Relaxed structures: Al0.3125Ga0.6875As/ZnSe on GaAs(110)

Each layer is strained to the substrate's lattice, and an alloy is one quasirandom cell.

A superlattice of the two layers (Al10As32Ga22Se32Zn32), relaxed in r2SCAN:
128
Lattice="7.9917 0 0 0 11.302 0 0 0 31.9664" pbc="T T T"
Al 0 0.016 1.037
Al 3.996 0.014 1.038
As 1.999 4.269 1
As 5.994 4.267 0.999
As 1.998 9.938 0.992
As 5.994 9.937 0.99
Ga 3.998 5.647 1.085
Ga 7.99 5.647 1.086
As 0.001 1.485 2.994
As 3.996 1.486 2.994
Ga 1.999 2.906 3.019
Ga 5.994 2.903 3.02
As 0.002 7.149 3.007
As 3.995 7.148 3.005
Al 2 8.565 3
Ga 5.993 8.56 3.003
Al 0 0.077 4.999
Ga 3.998 0.07 4.998
As 1.998 4.314 5.017
As 5.994 4.312 5.016
Ga 3.997 5.726 5.002
Ga 7.99 5.726 5.003
As 1.995 9.96 5.009
As 5.998 9.96 5.011
As 0.001 1.486 6.998
As 3.994 1.485 6.999
Al 1.997 2.899 7.009
Ga 5.992 2.898 7.011
As -0.001 7.136 7.003
As 3.996 7.135 7.003
Ga 1.999 8.548 7.009
Ga 5.992 8.548 7.01
Al -0.001 0.074 8.994
Al 3.997 0.069 8.994
As 1.999 4.31 9.009
As 5.993 4.31 9.009
Ga 3.997 5.723 9.003
Ga 7.991 5.723 9.003
As 1.997 9.966 9.007
As 5.995 9.965 9.008
As 0.001 1.483 10.994
As 3.995 1.484 10.992
Ga 1.998 2.905 11.013
Ga 5.993 2.899 11.008
As 0.002 7.139 10.996
As 3.994 7.138 10.995
Ga 5.992 8.545 11.005
Al 2 8.551 11.001
Al 0.003 0.089 13.003
Ga 3.995 0.087 13.002
As 1.998 4.318 13.013
As 5.994 4.32 13.003
Ga 0 5.732 12.993
Ga 3.995 5.732 12.994
As 1.996 9.971 12.997
As 5.996 9.977 12.997
Ga 5.993 2.815 14.926
Ga 1.999 8.475 14.923
Ga 5.992 8.477 14.918
As 0.01 1.456 15.012
As 3.985 1.455 15.015
Al 1.997 2.854 14.967
As 3.997 7.097 15.011
As 7.99 7.098 15.009
Zn 7.989 0.001 16.931
Zn 4.007 5.658 16.938
Zn 7.981 5.657 16.935
Zn 3.999 11.301 16.93
Se 1.999 4.199 17.002
Se 5.993 4.191 16.998
Se 1.998 9.846 16.995
Se 5.994 9.843 16.995
Se 3.997 1.334 18.995
Se 7.99 1.334 18.996
Zn 1.998 2.737 18.991
Zn 5.994 2.744 18.985
Se 0 6.988 18.997
Se 3.996 6.989 18.998
Zn 1.997 8.398 18.98
Zn 5.994 8.398 18.981
Se 1.998 4.166 20.977
Se 5.993 4.165 20.978
Zn 3.996 5.579 20.989
Zn 7.991 5.578 20.988
Se 1.998 9.816 20.976
Se 5.993 9.816 20.977
Zn 0 11.229 20.988
Zn 3.996 11.229 20.988
Se 0 1.34 22.985
Se 3.996 1.34 22.985
Zn 1.998 2.753 22.976
Zn 5.993 2.754 22.976
Se 0 6.991 22.986
Se 3.995 6.991 22.986
Zn 1.998 8.405 22.975
Zn 5.993 8.405 22.975
Se 1.998 4.165 24.975
Se 5.994 4.165 24.975
Zn 0 5.579 24.983
Zn 3.996 5.579 24.983
Se 1.998 9.816 24.975
Se 5.994 9.816 24.975
Zn 0 11.229 24.981
Zn 3.996 11.229 24.981
Se 0 1.338 26.984
Se 3.996 1.338 26.984
Zn 1.998 2.752 26.972
Zn 5.994 2.752 26.973
Se 0 6.988 26.985
Se 3.996 6.988 26.985
Zn 1.998 8.402 26.972
Zn 5.994 8.402 26.972
Se 1.998 4.158 28.969
Se 5.994 4.159 28.969
Zn 0 5.571 28.982
Zn 3.996 5.571 28.982
Se 1.998 9.805 28.97
Se 5.994 9.805 28.97
Zn 0 11.21 28.968
Zn 3.996 11.211 28.969
Se 0 1.363 30.964
Se 3.997 1.363 30.966
Zn 1.998 2.834 31.035
Zn 5.994 2.834 31.034
Se 0 7.014 30.974
Se 3.996 7.014 30.973
Zn 1.998 8.475 31.041
Zn 5.994 8.474 31.042
